Relaxed point defects in Ni5Pd (Cmmm)

Each is one defect in a periodic cell, named by the atoms that it adds and removes. Nearby atoms may have rearranged, and its site needn't be the most stable one. Unless it was free, the lattice is the bulk crystal's, which may come from another functional.

One Ni vacancy (Ni59Pd12, net moment 48.6 μB), relaxed in r2SCAN:
71
Lattice="5.3557 -5.3334 -7.1413 -5.3557 -5.3334 -7.1413 -5.3557 5.3334 -7.1413" pbc="T T T"
Ni -7.136 -3.504 -17.868
Ni -3.575 -3.504 -17.868
Ni -1.792 -7.155 -16.077
Pd -3.576 -5.333 -16.079
Ni -5.356 -3.496 -16.07
Ni -1.792 -3.511 -16.077
Ni -7.157 -1.828 -16.056
Ni -3.554 -1.828 -16.056
Ni -1.78 -8.801 -14.283
Ni -1.781 -5.333 -14.283
Ni -7.135 -3.513 -14.283
Ni -3.576 -3.513 -14.283
Ni -1.78 -1.866 -14.283
Ni -5.356 -1.833 -14.283
Pd -9.012 0 -12.579
Pd -1.699 0 -12.579
Ni 0 -8.793 -12.492
Ni -1.792 -7.155 -12.488
Pd -3.576 -5.333 -12.487
Pd 0 -5.333 -12.466
Ni -5.356 -3.496 -12.495
Ni -1.792 -3.511 -12.488
Ni 0 -1.873 -12.492
Ni -7.157 -1.828 -12.509
Ni -3.554 -1.828 -12.509
Pd -5.356 0 -12.505
Ni -7.176 0 -10.755
Ni -3.535 0 -10.755
Ni 0 -7.156 -10.696
Ni -1.82 -5.333 -10.669
Ni 1.82 -5.333 -10.669
Ni -7.136 -3.504 -10.697
Ni -3.575 -3.504 -10.697
Ni 0 -3.511 -10.696
Ni -5.356 -1.823 -10.728
Ni -1.78 -1.83 -10.727
Ni 1.78 -1.83 -10.727
Ni 0 0 -10.73
Ni -5.356 1.823 -10.728
Pd -5.356 0 -8.958
Pd 0 -5.333 -8.919
Ni -5.356 -3.46 -8.932
Ni -1.802 -3.506 -8.915
Ni 1.802 -3.506 -8.915
Ni -3.563 -1.822 -8.936
Ni 0 -1.838 -8.929
Pd -1.78 0 -8.937
Ni -3.563 1.822 -8.936
Ni -5.356 3.46 -8.932
Pd -3.656 -5.333 -8.845
Pd 3.656 -5.333 -8.845
Ni -1.805 -5.333 -7.141
Ni 1.805 -5.333 -7.141
Ni -3.575 -3.468 -7.141
Ni 0 -3.501 -7.141
Ni -5.356 -1.815 -7.141
Ni -1.779 -1.82 -7.141
Ni 1.779 -1.82 -7.141
Ni -3.575 0 -7.141
Ni 0 0 -7.141
Ni -5.356 1.815 -7.141
Ni -3.575 3.468 -7.141
Ni -1.802 -3.506 -5.368
Ni 1.802 -3.506 -5.368
Ni 0 -1.838 -5.354
Ni -3.563 -1.822 -5.347
Pd -1.78 0 -5.345
Ni -3.563 1.822 -5.347
Ni -1.78 -1.83 -3.556
Ni 1.78 -1.83 -3.556
Ni 0 0 -3.553

One Pd vacancy (Ni60Pd11, net moment 48.8 μB), relaxed in r2SCAN:
71
Lattice="5.3557 -5.3334 -7.1413 -5.3557 -5.3334 -7.1413 -5.3557 5.3334 -7.1413" pbc="T T T"
Ni -5.285 -5.333 -17.922
Ni -7.127 -3.504 -17.861
Ni -3.57 -3.546 -17.898
Ni -1.787 -7.17 -16.074
Pd -3.57 -5.333 -16.087
Ni -5.354 -3.497 -16.074
Ni -1.787 -3.497 -16.074
Ni -7.143 -1.837 -16.062
Ni -3.57 -1.835 -16.07
Ni -1.771 -8.838 -14.275
Ni -1.785 -5.333 -14.285
Ni -7.148 -3.496 -14.279
Ni -3.57 -3.501 -14.287
Ni -5.37 -1.829 -14.275
Ni -1.771 -1.829 -14.275
Ni -3.57 0 -14.28
Ni -10.64 0 -14.214
Ni -7.212 0 -14.214
Ni 0.051 -8.877 -12.497
Ni -1.778 -7.17 -12.497
Pd -3.57 -5.333 -12.497
Pd 0.013 -5.333 -12.497
Ni -5.363 -3.497 -12.497
Ni -1.778 -3.497 -12.497
Ni -7.192 -1.79 -12.497
Ni -3.57 -1.83 -12.497
Ni 0.051 -1.79 -12.497
Pd -5.376 0 -12.497
Pd -1.765 0 -12.497
Ni 1.785 -1.788 -10.757
Ni -7.212 0 -10.78
Ni 0.007 -7.171 -10.715
Ni -1.785 -5.333 -10.709
Ni 1.785 -5.333 -10.69
Ni -7.148 -3.496 -10.715
Ni -3.57 -3.501 -10.707
Ni 0.007 -3.496 -10.715
Ni -5.37 -1.829 -10.72
Ni -1.771 -1.829 -10.72
Ni -3.57 0 -10.714
Ni -5.37 1.829 -10.72
Pd -3.57 -5.333 -8.908
Pd -0.014 -5.333 -8.912
Pd 3.585 -5.333 -8.912
Ni -5.354 -3.497 -8.921
Ni -1.787 -3.497 -8.921
Ni 1.785 -3.498 -8.929
Ni -3.57 -1.835 -8.924
Ni 0.002 -1.837 -8.933
Pd -5.37 0 -8.942
Pd -1.771 0 -8.942
Ni -3.57 1.835 -8.924
Ni -5.354 3.497 -8.921
Ni -3.57 0 -7.163
Ni -3.57 -3.546 -7.096
Ni -0.014 -3.504 -7.134
Ni -5.349 -1.837 -7.138
Ni -1.792 -1.837 -7.138
Ni 1.785 -1.833 -7.146
Ni -0.001 0 -7.144
Ni -5.349 1.837 -7.138
Ni -3.57 3.546 -7.096
Ni -1.836 -3.543 -5.356
Ni 1.785 -3.503 -5.356
Ni -3.57 -1.855 -5.356
Ni -0.008 -1.836 -5.356
Pd -1.798 0 -5.356
Ni -3.57 1.855 -5.356
Ni -1.792 -1.837 -3.574
Ni 1.785 -1.833 -3.566
Ni -0.001 0 -3.568
